Relaxed point defects in Zn3SeS2 (Cc)

Each is one defect in a periodic cell, named by the atoms that it adds and removes. Nearby atoms may have rearranged, and its site needn't be the most stable one. Unless it was free, the lattice is the bulk crystal's, which may come from another functional.

Cr in place of one Zn atom (CrS16Se8Zn23, charge +4, atomic moments summing to 1.9 μB), relaxed in r2SCAN:
48
Lattice="-5.591 5.815 6.3269 -5.591 -5.815 6.3269 7.8334 5.815 6.3268" pbc="T T T"
Zn -1.107 -0.967 3.172
Zn -0.995 2.862 3.226
S -2.148 0.966 3.955
S 1.189 2.925 4
Zn -5.577 -4.886 6.315
Zn -2.232 1.032 6.3
Zn -5.455 3.032 6.307
Cr -5.47 -1.052 6.386
Zn 1.232 2.975 6.356
Zn -2.119 4.764 6.419
Zn 4.558 4.761 6.421
S -3.341 -0.971 7.107
Se 0.058 0.963 7.129
S 6.783 4.847 7.139
S 0.101 4.85 7.141
S -3.297 2.896 7.151
S 3.443 2.869 7.174
Zn -3.253 2.828 9.505
Zn 3.503 2.757 9.505
Zn -0.067 4.846 9.461
Zn 0.087 8.647 9.498
Zn -3.366 -0.965 9.567
Zn -6.584 1.012 9.633
Zn 0.086 1.039 9.611
Zn -3.257 6.872 9.599
Zn 3.483 6.941 9.593
Se -7.771 -0.982 10.297
Se -1.04 -0.986 10.292
S 2.307 0.95 10.3
S -4.384 0.969 10.322
S -7.74 2.918 10.274
S -1.052 2.93 10.3
Se -4.389 4.842 10.286
S -1.044 6.774 10.298
S 2.284 8.757 10.306
Se 2.329 4.83 10.352
Zn -7.703 2.915 12.618
Zn -1.084 2.977 12.626
Zn -1.18 6.764 12.625
Zn -4.472 0.971 12.668
Zn -4.387 4.766 12.763
S 1.211 2.967 13.442
Se 1.224 6.715 13.436
Se -8.88 0.966 13.461
Se -2.144 0.972 13.494
S -5.534 2.893 13.462
S -2.172 4.845 13.462
Zn -2.248 4.842 15.817

Cr in place of one Zn atom (CrS16Se8Zn23, charge +2, atomic moments summing to 1.8 μB), loosely relaxed in r2SCAN:
48
Lattice="-5.591 5.815 6.3269 -5.591 -5.815 6.3269 7.8334 5.815 6.3268" pbc="T T T"
Zn -1.081 -0.967 3.151
Zn -0.998 2.866 3.235
S -2.151 0.963 3.951
S 1.192 2.928 3.992
Zn -5.56 -4.889 6.304
Zn -2.206 1.03 6.288
Zn -5.443 3.037 6.305
Zn 1.214 2.967 6.343
Cr -5.454 -1.047 6.371
Zn -2.118 4.774 6.436
Zn 4.567 4.756 6.403
S -3.331 -0.966 7.107
Se 0.061 0.97 7.141
S 6.778 4.849 7.137
S -3.286 2.883 7.157
S 3.431 2.87 7.167
S 0.102 4.85 7.169
Zn 3.493 2.746 9.493
Zn -3.254 2.834 9.506
Zn -0.082 4.841 9.486
Zn 0.079 8.646 9.489
Zn -3.365 -0.964 9.558
Zn -6.592 1.009 9.635
Zn 0.077 1.036 9.567
Zn -3.257 6.852 9.579
Zn 3.489 6.95 9.567
Se -7.769 -0.984 10.321
Se -1.059 -0.99 10.293
S -4.393 0.964 10.32
S 2.286 0.955 10.31
S -7.748 2.925 10.266
S -1.054 2.922 10.324
Se -4.386 4.827 10.307
Se 2.326 4.834 10.342
S -1.043 6.774 10.318
S 2.275 8.757 10.313
Zn -7.698 2.911 12.604
Zn -1.082 2.996 12.644
Zn -1.181 6.755 12.633
Zn -4.473 0.975 12.67
Zn -4.391 4.761 12.736
S 1.223 2.982 13.449
Se 1.236 6.705 13.437
Se -8.875 0.984 13.471
Se -2.151 0.973 13.483
S -5.542 2.884 13.476
S -2.175 4.851 13.49
Zn -2.244 4.851 15.829

Cr in place of one Zn atom (CrS16Se8Zn23, atomic moments summing to 3.3 μB), loosely relaxed in r2SCAN:
48
Lattice="-5.591 5.815 6.3269 -5.591 -5.815 6.3269 7.8334 5.815 6.3268" pbc="T T T"
Cr -0.928 2.823 3.108
Zn -1.112 -0.998 3.153
S -2.153 0.909 3.97
S 1.239 2.951 4.098
Zn -2.153 -2.835 6.35
Zn -2.244 0.948 6.316
Zn -5.487 2.979 6.315
Zn -5.521 -1.04 6.413
Zn 1.243 2.979 6.431
Zn -2.138 4.792 6.393
Zn 4.567 4.769 6.412
Se 0.058 0.973 7.15
S -3.285 2.89 7.112
S 6.783 4.84 7.135
S -3.306 -0.971 7.162
S 3.442 2.884 7.188
S 0.068 4.861 7.151
Zn -3.352 -0.951 9.514
Zn -3.26 2.837 9.454
Zn 3.452 2.836 9.527
Zn -0.005 4.859 9.491
Zn 0.115 8.643 9.499
Zn 0.103 1.036 9.576
Zn -6.608 1.099 9.576
Zn -3.259 6.868 9.602
Zn 3.472 6.857 9.568
Se -1.035 -0.99 10.305
Se -7.721 -0.935 10.279
S 2.317 0.948 10.307
S -4.398 0.982 10.309
S -7.779 2.944 10.335
S -1.069 2.933 10.266
Se -4.395 4.823 10.3
Se 2.303 4.84 10.304
S -1.042 6.783 10.318
S 2.318 8.751 10.301
Zn 2.211 0.966 12.649
Zn -1.099 2.991 12.594
Zn -4.481 0.969 12.654
Zn -4.389 4.769 12.739
Zn -1.115 6.787 12.66
S 1.092 2.889 13.387
Se -8.905 0.989 13.484
Se -2.178 0.98 13.459
S -5.539 2.883 13.48
S -2.177 4.864 13.463
Se 1.189 6.812 13.468
Zn -2.202 4.846 15.81

Cr in place of one Zn atom (CrS16Se8Zn23, charge -2, atomic moments summing to 3.2 μB), loosely relaxed in r2SCAN:
48
Lattice="-5.591 5.815 6.3269 -5.591 -5.815 6.3269 7.8334 5.815 6.3268" pbc="T T T"
Zn -1.127 -0.992 3.168
Zn -1.022 2.84 3.172
S -2.163 0.956 3.982
S 1.186 2.929 3.986
Zn -2.253 0.965 6.321
Zn -5.497 2.984 6.339
Zn 1.214 2.974 6.326
Zn -5.508 -1.039 6.42
Zn 4.585 4.755 6.407
Zn -2.15 4.804 6.453
S -3.285 -0.962 7.148
Se 0.048 0.984 7.13
S 3.406 2.88 7.124
S 0.087 4.85 7.147
S -3.291 2.882 7.153
S 6.738 4.758 7.193
Zn -3.349 -0.973 9.491
Zn -3.246 2.83 9.497
Zn 3.476 2.816 9.472
Zn 0.024 4.846 9.493
Zn 0.122 8.645 9.5
Zn -6.626 1.045 9.584
Zn 0.124 1.053 9.581
Zn -3.235 6.857 9.564
Zn 3.458 6.861 9.571
S 2.332 0.96 10.2
Se -7.759 -0.982 10.337
Se -1.036 -0.984 10.291
S -4.401 0.959 10.307
S -1.047 2.938 10.31
Se -4.398 4.827 10.308
Se 2.331 4.823 10.3
S -1.024 6.773 10.315
S 2.318 8.756 10.31
S -7.77 2.925 10.35
Cr 2.092 0.962 12.608
Zn -4.463 0.967 12.657
Zn -7.735 2.95 12.7
Zn -0.99 2.988 12.662
Zn -4.386 4.774 12.74
Zn -1.113 6.781 12.66
S -2.172 4.85 13.442
Se -8.884 0.985 13.491
Se -2.157 0.981 13.461
S -5.516 2.881 13.482
S 1.144 2.976 13.525
Se 1.186 6.802 13.478
Zn -2.219 4.86 15.787

Cr in place of one Zn atom (CrS16Se8Zn23, charge -1, atomic moments summing to 3.8 μB), loosely relaxed in r2SCAN:
48
Lattice="-5.591 5.815 6.3269 -5.591 -5.815 6.3269 7.8334 5.815 6.3268" pbc="T T T"
Cr -0.946 2.761 3.114
Zn -1.14 -0.944 3.181
S -2.219 0.903 4.02
S 1.282 2.953 4.054
Zn -2.159 -2.831 6.344
Zn -2.262 0.949 6.32
Zn -5.497 2.981 6.332
Zn -5.507 -1.055 6.4
Zn 1.246 2.991 6.351
Zn -2.16 4.795 6.376
Zn 4.578 4.781 6.419
Se 0.059 0.993 7.138
S -3.296 2.892 7.141
S 0.061 4.857 7.139
S 6.789 4.856 7.149
S -3.299 -0.968 7.174
S 3.449 2.887 7.173
Zn -3.344 -0.97 9.519
Zn -3.291 2.84 9.48
Zn 3.468 2.839 9.517
Zn -0.002 4.84 9.48
Zn 0.108 8.65 9.504
Zn -6.647 1.026 9.598
Zn 0.11 1.052 9.569
Zn -3.258 6.889 9.602
Zn 3.462 6.859 9.574
Se -7.77 -0.969 10.304
Se -1.018 -0.971 10.309
S -4.413 0.966 10.308
S 2.315 0.962 10.291
S -7.765 2.937 10.329
S -1.087 2.931 10.265
Se -4.409 4.842 10.308
Se 2.298 4.835 10.283
S -1.026 6.771 10.309
S 2.302 8.754 10.309
Zn 2.224 0.987 12.646
Zn -1.016 2.988 12.613
Zn -4.477 0.967 12.652
Zn -4.383 4.779 12.743
Zn -1.106 6.782 12.655
S 1.157 2.893 13.356
Se -8.893 0.992 13.49
Se -2.17 0.998 13.457
S -5.536 2.887 13.48
S -2.164 4.853 13.461
Se 1.194 6.799 13.475
Zn -2.203 4.856 15.822

Cr in place of one Zn atom (CrS16Se8Zn23, charge +1, atomic moments summing to 2.6 μB), loosely relaxed in r2SCAN:
48
Lattice="-5.591 5.815 6.3269 -5.591 -5.815 6.3269 7.8334 5.815 6.3268" pbc="T T T"
Zn -1.098 -0.97 3.162
Zn -1.007 2.822 3.191
S -2.163 0.953 3.974
S 1.188 2.929 3.982
Zn -5.555 -4.938 6.297
Zn -2.227 1.015 6.311
Zn 1.219 2.969 6.332
Zn -5.449 3.062 6.308
Zn -2.097 4.771 6.41
Zn 4.557 4.764 6.406
Cr -5.562 -1.054 6.478
S -3.334 -0.94 7.101
Se 0.065 0.971 7.135
S 6.766 4.843 7.148
S -3.278 2.908 7.152
S 3.422 2.877 7.17
S 0.109 4.85 7.166
Zn -3.373 -0.962 9.506
Zn -3.25 2.834 9.5
Zn 3.466 2.794 9.511
Zn -0.036 4.846 9.498
Zn 0.095 8.649 9.493
Zn -6.594 1.047 9.598
Zn 0.093 1.032 9.565
Zn -3.254 6.854 9.57
Zn 3.462 6.897 9.595
Se -7.737 -0.986 10.289
Se -1.066 -0.989 10.29
S 2.307 0.939 10.297
S -4.394 0.967 10.319
S -7.762 2.934 10.296
S -1.049 2.92 10.313
Se -4.39 4.829 10.301
S -1.042 6.78 10.312
S 2.295 8.768 10.306
Se 2.319 4.834 10.366
Zn -7.732 2.956 12.641
Zn -1.044 2.956 12.647
Zn -1.136 6.778 12.641
Zn -4.481 0.981 12.667
Zn -4.368 4.767 12.735
Se 1.232 6.863 13.439
Se -8.864 0.968 13.463
Se -2.175 0.968 13.494
S 1.205 2.796 13.452
S -5.544 2.898 13.475
S -2.14 4.843 13.464
Zn -2.214 4.843 15.805

Li in place of one Zn atom (LiS32Se16Zn47, charge -1), relaxed in r2SCAN:
96
Lattice="4.4698 0 -12.6538 -13.4244 0 0.0001 -6.7122 11.6299 0" pbc="T T T"
Zn 1.25 2.986 -12.651
Zn -2.232 0.964 -12.643
Zn -5.511 2.977 -12.633
Zn -8.874 4.742 -12.563
Zn -2.141 4.768 -12.555
Zn -12.3 6.767 -12.643
Zn -5.602 6.773 -12.643
Zn -8.856 8.791 -12.64
Zn -2.142 8.804 -12.634
Zn -12.221 10.59 -12.555
Zn -5.498 10.596 -12.552
S -10.015 2.881 -11.875
Se -6.658 0.981 -11.824
Se 0.062 0.993 -11.829
S -3.304 2.877 -11.828
S 0.063 4.847 -11.827
S -6.65 4.854 -11.825
Se -10 6.803 -11.829
Se -3.293 6.802 -11.832
S -13.364 8.688 -11.827
S -6.653 8.698 -11.828
S -10.005 10.665 -11.829
S -3.288 10.666 -11.822
Li -9.942 2.782 -9.499
Zn -3.245 2.834 -9.477
Zn -6.721 4.828 -9.466
Zn 0.046 4.863 -9.465
Zn -6.614 8.639 -9.475
Zn -13.328 8.657 -9.475
Zn -10.067 10.664 -9.485
Zn -3.389 10.69 -9.463
Zn 0.119 1.035 -9.382
Zn -6.621 1.08 -9.376
Zn -10.01 6.827 -9.378
Zn -3.257 6.854 -9.397
S -4.395 0.962 -8.669
S -1.052 2.937 -8.669
Se -11.109 4.812 -8.682
Se -4.399 4.829 -8.673
S -7.771 6.78 -8.668
S -1.055 6.789 -8.668
S -4.413 8.732 -8.667
S -11.128 8.761 -8.668
Se -14.483 10.647 -8.675
Se -7.775 10.628 -8.673
S 2.278 0.929 -8.641
S -7.728 2.942 -8.642
Zn -11.201 0.942 -6.349
Zn -4.471 0.963 -6.33
Zn -7.715 2.982 -6.347
Zn -1.003 2.981 -6.329
Zn -11.096 4.773 -6.29
Zn -14.539 6.779 -6.331
Zn -7.841 6.761 -6.331
Zn -11.089 8.795 -6.327
Zn -4.376 8.79 -6.326
Zn -4.38 4.765 -6.245
Zn -14.457 10.597 -6.248
Zn -7.738 10.578 -6.245
Se -8.891 0.992 -5.505
Se -2.169 0.987 -5.51
S -12.236 2.876 -5.503
S -5.52 2.875 -5.491
S -8.886 4.842 -5.498
S -2.168 4.848 -5.508
Se -12.241 6.81 -5.507
Se -5.533 6.797 -5.506
S -15.599 8.694 -5.502
S -8.889 8.688 -5.5
S -5.534 10.642 -5.491
S -12.241 10.665 -5.504
Zn -12.205 2.836 -3.166
Zn -5.489 2.834 -3.157
Zn -8.957 4.854 -3.167
Zn -2.231 4.852 -3.165
Zn -15.557 8.649 -3.157
Zn -8.846 8.65 -3.154
Zn -12.304 10.678 -3.163
Zn -5.595 10.663 -3.161
Zn -8.863 1.046 -3.084
Zn -2.138 1.049 -3.078
Zn -12.214 6.864 -3.084
Zn -5.502 6.852 -3.075
S 0.075 0.96 -2.351
S -3.297 2.938 -2.353
Se -13.353 4.836 -2.353
S -6.651 0.972 -2.335
S -10.007 2.938 -2.331
Se -6.655 4.821 -2.337
S -10.003 6.786 -2.336
S -3.289 6.781 -2.341
S -6.646 8.745 -2.332
S -13.356 8.76 -2.34
Se -16.717 10.637 -2.338
Se -10.002 10.644 -2.34
Zn -13.444 0.995 0

Li in place of one Zn atom (LiS32Se16Zn47, charge +1), relaxed in r2SCAN:
96
Lattice="4.4698 0 -12.6538 -13.4244 0 0.0001 -6.7122 11.6299 0" pbc="T T T"
Zn -8.85 8.802 -12.651
Zn -5.487 3.03 -12.621
Zn -8.864 4.772 -12.618
Zn -2.14 4.78 -12.576
Zn -12.279 6.825 -12.64
Zn -5.62 6.814 -12.616
Zn -2.153 8.802 -12.642
Zn -12.207 10.592 -12.607
Zn -5.501 10.617 -12.581
S -10.027 2.894 -12.012
Se -6.687 1.015 -11.891
Se 0.049 1.008 -11.851
S 0.1 4.858 -11.852
S -3.292 2.889 -11.828
S -6.67 4.878 -11.808
Se -9.985 6.802 -11.809
Se -3.298 6.799 -11.828
S -13.37 8.718 -11.833
S -6.654 8.742 -11.817
S -10.014 10.673 -11.838
S -3.293 10.676 -11.838
Li -9.99 2.391 -9.79
Zn -0.45 4.829 -9.669
Zn -6.391 0.587 -9.604
Zn -3.291 2.82 -9.501
Zn -6.763 5.037 -9.486
Zn -13.315 8.628 -9.507
Zn -6.548 8.785 -9.488
Zn -10.041 10.606 -9.506
Zn -3.41 10.656 -9.503
Zn 0.099 1.036 -9.427
Zn -3.307 6.828 -9.404
Zn -9.817 6.909 -9.39
S -4.383 0.933 -8.651
Se -4.474 4.791 -8.67
S -1.055 6.772 -8.66
S -11.125 8.698 -8.669
Se -7.792 10.687 -8.655
S 2.228 0.855 -8.626
S -1.078 2.92 -8.649
S -7.665 6.968 -8.601
S -4.375 8.729 -8.647
Se -14.516 10.6 -8.639
S -8.338 3.524 -8.513
Se -10.358 4.596 -8.547
Zn -11.211 0.937 -6.331
Zn -4.49 0.965 -6.292
Zn -1.005 3.018 -6.284
Zn -14.547 6.776 -6.295
Zn -7.793 6.858 -6.259
Zn -11.07 8.8 -6.319
Zn -4.361 8.807 -6.306
Zn -7.815 3.097 -6.191
Zn -4.4 4.78 -6.233
Zn -14.441 10.623 -6.191
Zn -7.733 10.61 -6.227
Zn -10.974 4.757 -6.132
Se -12.216 6.78 -5.566
Se -8.902 1.026 -5.516
Se -2.175 1.018 -5.533
S -12.219 2.894 -5.518
S -5.581 2.89 -5.546
S -2.19 4.864 -5.506
Se -5.494 6.818 -5.472
S -15.58 8.711 -5.501
S -8.895 8.742 -5.471
S -12.229 10.661 -5.5
S -5.532 10.65 -5.49
S -8.834 4.97 -5.321
Zn -5.522 2.835 -3.188
Zn -12.206 2.855 -3.166
Zn -2.241 4.87 -3.159
Zn -15.547 8.657 -3.153
Zn -12.304 10.679 -3.152
Zn -5.595 10.651 -3.166
Zn -8.864 1.07 -3.079
Zn -2.146 1.074 -3.104
Zn -12.2 6.877 -3.114
Zn -8.854 8.681 -3.128
Zn -8.952 4.9 -3.01
Zn -5.483 6.876 -3.044
S -6.657 0.973 -2.351
S 0.074 0.963 -2.407
S -3.328 2.953 -2.404
Se -13.351 4.861 -2.392
Se -16.712 10.654 -2.368
Se -10.001 10.684 -2.351
S -10.015 2.952 -2.308
Se -6.622 4.836 -2.324
S -10.02 6.832 -2.294
S -3.271 6.8 -2.319
S -13.351 8.757 -2.347
S -6.655 8.752 -2.324
Zn -13.491 0.974 -0.089
Zn -3.246 2.957 -0.07
Zn -6.713 0.966 -0.013

One interstitial Ag atom (AgS16Se8Zn24), relaxed in r2SCAN with the lattice free:
49
Lattice="5.6511 5.8579 -6.3909 5.6404 -5.8453 -6.3887 -7.8926 17.5488 -6.3916" pbc="T T T"
Zn 5.617 10.749 -16.011
Zn 2.269 16.599 -15.943
S 1.172 14.67 -15.164
S 4.602 12.689 -15.15
S 1.221 18.536 -15.13
Zn 8.039 2.995 -12.785
Zn 4.592 8.853 -12.803
Zn -2.248 12.689 -12.778
Zn 1.207 14.706 -12.819
Zn 1.253 10.683 -12.694
Zn -2.146 16.48 -12.696
Zn -1.966 20.58 -12.666
Se 3.465 6.842 -11.971
S 3.472 10.739 -11.969
Se 0.07 12.708 -11.98
S 0.078 16.577 -11.973
S 6.82 4.831 -11.931
S 0.168 8.749 -11.902
Zn 3.448 2.87 -9.803
Zn 6.808 4.916 -9.565
Zn 3.399 10.722 -9.614
Zn -3.279 14.558 -9.579
Zn 6.902 1.045 -9.489
Zn 3.501 6.924 -9.526
Zn 0.139 8.702 -9.537
Zn 0.061 12.752 -9.541
Zn -3.277 18.612 -9.438
S 5.782 2.97 -8.794
Se 2.29 4.908 -8.821
Se -1.054 10.704 -8.777
S 2.281 12.627 -8.829
S -1.064 14.661 -8.775
Se 5.693 -0.96 -8.745
S 5.708 6.826 -8.745
S 2.351 8.809 -8.746
Se -4.428 16.563 -8.742
Ag 3.566 2.798 -7.256
Zn -1.108 6.788 -6.419
Zn -4.487 12.639 -6.392
Zn 2.145 0.878 -6.324
Zn 2.305 4.865 -6.271
Zn -1.024 10.671 -6.346
S -2.196 8.745 -5.684
Se 1.191 6.869 -5.554
S 4.575 -2.949 -5.549
Se 4.619 0.943 -5.484
S 1.11 2.901 -5.51
S 4.618 4.929 -5.51
Zn 1.189 2.866 -3.158

P in place of one S atom (PS15Se8Zn24, charge +1), relaxed in r2SCAN:
48
Lattice="-5.591 5.815 6.3269 -5.591 -5.815 6.3269 7.8334 5.815 6.3268" pbc="T T T"
Zn -1.091 -0.968 3.154
S -2.166 0.974 3.95
P 1.975 3.211 4.118
Zn -5.503 -0.988 6.346
Zn -2.229 1.056 6.295
Zn -5.502 2.973 6.329
Zn -5.604 -4.892 6.372
Zn 1.37 3.045 6.353
Zn -2.122 4.791 6.435
Zn 4.522 4.664 6.512
S -3.275 -0.889 7.015
Se 0.095 1.008 7.057
S -3.301 2.924 7.13
S 0.088 4.841 7.135
S 6.756 4.826 7.137
S 3.476 2.777 7.332
Zn -3.756 -0.706 9.219
Zn -7.061 -2.939 9.278
Zn 0.26 1.336 9.394
Zn -3.293 2.945 9.458
Zn 0.042 4.768 9.457
Zn 0.08 8.506 9.531
Zn -6.64 1.131 9.564
Zn 3.507 2.777 9.632
Zn -3.144 6.92 9.585
Zn 3.413 6.85 9.564
Se -7.745 -0.93 10.312
S 2.276 0.892 10.35
S -4.454 1.13 10.326
S -1.096 2.897 10.298
Se 2.33 4.798 10.272
Se -4.385 4.938 10.298
S -0.963 6.613 10.346
S 2.27 8.75 10.315
Se -1.504 -1.447 10.422
S -7.743 2.976 10.385
Zn -1.037 2.943 12.633
Zn -4.481 0.975 12.679
Zn -7.709 2.977 12.726
Zn -4.363 4.743 12.726
Zn -1.111 6.733 12.674
S 1.199 2.904 13.395
Se -2.162 0.945 13.457
Se -8.884 0.985 13.471
S -5.519 2.893 13.525
S -2.159 4.804 13.474
Se 1.194 6.801 13.478
Zn -2.242 4.817 15.801

P in place of one S atom (PS15Se8Zn24, charge +3), relaxed in r2SCAN:
48
Lattice="-5.591 5.815 6.3269 -5.591 -5.815 6.3269 7.8334 5.815 6.3268" pbc="T T T"
Zn -1.128 -1.074 3.068
S -2.162 0.818 3.952
Zn -2.108 1.013 6.277
Zn -5.503 2.955 6.338
Zn -5.488 -1.027 6.407
Zn 4.558 4.79 6.403
Zn 1.241 3.355 6.491
Zn -2.08 4.715 6.542
S -3.215 -0.956 6.893
Se 0.196 1.154 6.982
S -3.29 2.825 7.115
S 6.776 4.813 7.091
S 3.412 2.942 7.159
S -0.008 5.017 7.473
Zn -7.08 -3.25 9.115
Zn -3.05 -1.226 9.057
Zn 0.148 1.082 9.435
Zn -3.151 2.742 9.425
Zn -2.994 6.273 9.352
Zn -6.574 1.139 9.513
Zn 3.453 2.82 9.479
Zn 3.433 6.755 9.587
Zn 0.086 8.654 9.563
Zn -0.01 4.863 9.761
Se -1.027 -0.931 10.273
S 2.337 0.923 10.266
S -7.781 2.878 10.288
S -1.049 2.864 10.311
Se -4.43 4.633 10.285
Se 2.312 4.774 10.338
S 2.327 8.677 10.331
Se -6.999 -1.222 10.419
S -1.091 6.829 10.419
P -4.691 -1.303 10.642
S -4.474 0.868 10.629
Zn 2.225 0.869 12.596
Zn -7.651 2.935 12.598
Zn -1.065 2.915 12.616
Zn -4.338 4.845 12.714
Zn -1.159 6.825 12.752
Zn -4.527 1.09 13.007
S 1.197 2.841 13.303
Se -8.882 0.966 13.389
Se -2.166 0.97 13.508
S -2.119 4.828 13.457
Se 1.194 6.773 13.475
S -5.548 3.038 13.566
Zn -2.684 4.782 15.64

P in place of one S atom (PS15Se8Zn24, atomic moments summing to 0.7 μB), relaxed in r2SCAN:
48
Lattice="-5.591 5.815 6.3269 -5.591 -5.815 6.3269 7.8334 5.815 6.3268" pbc="T T T"
Zn -1.111 -0.967 3.147
Zn -1 2.826 3.158
S -2.143 0.969 3.955
S 1.19 2.928 3.992
Zn -5.569 -4.844 6.317
Zn -2.139 -2.79 6.315
Zn -2.244 0.952 6.321
Zn -5.466 2.983 6.331
Zn 1.232 2.985 6.335
Zn -2.127 4.781 6.409
Zn 4.584 4.77 6.388
Zn -5.482 -1.054 6.482
P -3.234 -0.95 7.104
Se 0.093 0.994 7.128
S -3.27 2.909 7.135
S 3.434 2.892 7.141
S 6.796 4.857 7.115
S 0.099 4.858 7.15
Zn -3.415 -0.963 9.434
Zn -3.247 2.83 9.479
Zn 3.479 2.828 9.495
Zn 0.03 4.847 9.501
Zn 0.112 8.646 9.483
Zn -6.598 1.046 9.563
Zn 0.108 1.045 9.56
Zn -3.251 6.862 9.552
Zn 3.477 6.87 9.577
Se -7.728 -0.987 10.291
Se -1.065 -0.982 10.259
S -4.394 0.968 10.315
S 2.323 0.955 10.295
S -7.746 2.926 10.278
S -1.043 2.937 10.308
Se -4.389 4.833 10.292
Se 2.358 4.834 10.33
S -1.032 6.771 10.301
S 2.311 8.757 10.305
Zn -1.116 6.784 12.646
Zn -4.465 0.973 12.654
Zn -1.021 2.975 12.655
Zn -4.374 4.772 12.734
Se -8.854 0.982 13.448
Se -2.155 0.969 13.461
S -5.509 2.879 13.468
S 1.176 2.871 13.466
S -2.149 4.854 13.462
Se 1.193 6.805 13.454
Zn -2.205 4.846 15.813

P in place of one S atom (PS15Se8Zn24, charge +2, atomic moments summing to 0.7 μB), loosely relaxed in r2SCAN:
48
Lattice="-5.591 5.815 6.3269 -5.591 -5.815 6.3269 7.8334 5.815 6.3268" pbc="T T T"
Zn -1.107 -0.957 3.149
S -2.176 0.977 3.961
P 2.047 3.234 4.104
Zn -5.52 -0.994 6.339
Zn -2.243 1.052 6.305
Zn -5.503 2.974 6.323
Zn -5.616 -4.881 6.383
Zn 1.348 3.02 6.403
Zn 4.536 4.679 6.513
Zn -2.137 4.801 6.453
S -3.297 -0.895 7.029
Se 0.096 0.999 7.056
S -3.305 2.929 7.13
S 0.093 4.838 7.106
S 6.761 4.83 7.135
S 3.474 2.767 7.283
Zn -3.761 -0.652 9.226
Zn -7.091 -2.934 9.295
Zn 0.255 1.326 9.41
Zn -3.289 2.949 9.453
Zn 0.054 4.736 9.452
Zn 0.117 8.483 9.512
Zn -6.655 1.135 9.561
Zn 3.489 2.768 9.607
Zn 3.414 6.844 9.558
Zn -3.119 6.87 9.642
Se -7.758 -0.915 10.328
S -4.472 1.159 10.332
S -1.097 2.89 10.292
Se 2.331 4.787 10.26
Se -4.402 4.93 10.308
S -0.934 6.6 10.332
S 2.287 8.745 10.311
Se -1.474 -1.447 10.392
S 2.277 0.893 10.352
S -7.762 2.978 10.363
Zn -1.036 2.946 12.632
Zn -4.477 0.985 12.678
Zn -7.712 2.996 12.704
Zn -4.355 4.733 12.744
Zn -1.089 6.708 12.665
Se -2.158 0.947 13.446
S 1.19 2.908 13.41
Se -8.889 1.022 13.509
S -5.529 2.891 13.514
S -2.156 4.805 13.474
Se 1.201 6.801 13.476
Zn -2.244 4.819 15.803

P in place of one S atom (PS31Se16Zn48, charge -1), relaxed in r2SCAN:
96
Lattice="4.4698 0 -12.6538 -13.4244 0 0.0001 -6.7122 11.6299 0" pbc="T T T"
Zn -2.251 0.959 -12.651
Zn 1.222 2.985 -12.652
Zn -8.937 0.98 -12.641
Zn -5.52 2.985 -12.644
Zn -8.847 4.752 -12.563
Zn -2.155 4.766 -12.569
Zn -12.305 6.763 -12.647
Zn -8.851 8.791 -12.648
Zn -2.135 8.808 -12.646
Zn -12.215 10.575 -12.571
Zn -5.495 10.594 -12.565
Se -6.632 0.967 -11.856
S -6.639 4.873 -11.853
Se 0.056 0.993 -11.842
S -10.026 2.879 -11.85
S -3.307 2.875 -11.838
S 0.055 4.844 -11.829
Se -10 6.796 -11.841
Se -3.288 6.813 -11.846
S -13.36 8.679 -11.834
S -6.649 8.704 -11.835
S -10.003 10.655 -11.832
S -3.287 10.674 -11.83
Zn -9.892 2.822 -9.467
Zn -3.281 2.839 -9.48
Zn -6.765 4.806 -9.477
Zn -0.005 4.853 -9.477
Zn -13.326 8.642 -9.478
Zn -6.608 8.659 -9.481
Zn -10.071 10.658 -9.481
Zn -3.345 10.689 -9.473
Zn -6.641 1.111 -9.392
Zn 0.087 1.052 -9.404
Zn -9.966 6.839 -9.397
Zn -3.258 6.864 -9.404
S -4.392 0.947 -8.684
S 2.279 0.965 -8.673
P -7.765 2.939 -8.675
S -1.072 2.936 -8.666
Se -11.142 4.823 -8.683
Se -4.407 4.85 -8.691
S -7.758 6.815 -8.674
S -1.054 6.78 -8.664
S -11.123 8.739 -8.667
S -4.407 8.758 -8.669
Se -14.464 10.628 -8.684
Se -7.767 10.649 -8.673
Zn -7.728 2.993 -6.403
Zn -11.166 0.959 -6.337
Zn -4.49 0.975 -6.348
Zn -1.014 2.984 -6.319
Zn -11.078 4.77 -6.257
Zn -4.39 4.752 -6.27
Zn -14.548 6.772 -6.322
Zn -7.845 6.761 -6.337
Zn -11.09 8.802 -6.32
Zn -4.378 8.795 -6.32
Zn -14.461 10.598 -6.258
Zn -7.735 10.586 -6.244
Se -8.88 0.99 -5.493
Se -2.176 0.99 -5.516
S -12.236 2.876 -5.507
S -5.526 2.875 -5.489
S -2.179 4.846 -5.503
S -8.891 4.857 -5.479
Se -12.241 6.806 -5.508
Se -5.53 6.799 -5.514
S -15.6 8.689 -5.504
S -8.886 8.695 -5.505
S -12.245 10.669 -5.504
S -5.529 10.664 -5.501
Zn -12.2 2.835 -3.161
Zn -5.488 2.833 -3.17
Zn -2.238 4.848 -3.161
Zn -8.96 4.862 -3.163
Zn -15.561 8.645 -3.16
Zn -8.849 8.659 -3.161
Zn -12.312 10.674 -3.163
Zn -5.592 10.672 -3.159
Zn -8.86 1.041 -3.084
Zn -2.135 1.052 -3.086
Zn -12.204 6.859 -3.08
Zn -5.498 6.856 -3.085
Se -13.358 4.83 -2.35
S -6.648 0.97 -2.339
S 0.071 0.968 -2.343
S -10.004 2.937 -2.343
S -3.294 2.934 -2.343
Se -6.65 4.828 -2.343
S -9.997 6.8 -2.342
S -3.288 6.776 -2.341
S -13.36 8.75 -2.344
S -6.648 8.751 -2.343
Se -16.714 10.63 -2.347
Se -10.004 10.653 -2.346
Zn -10.068 6.785 0
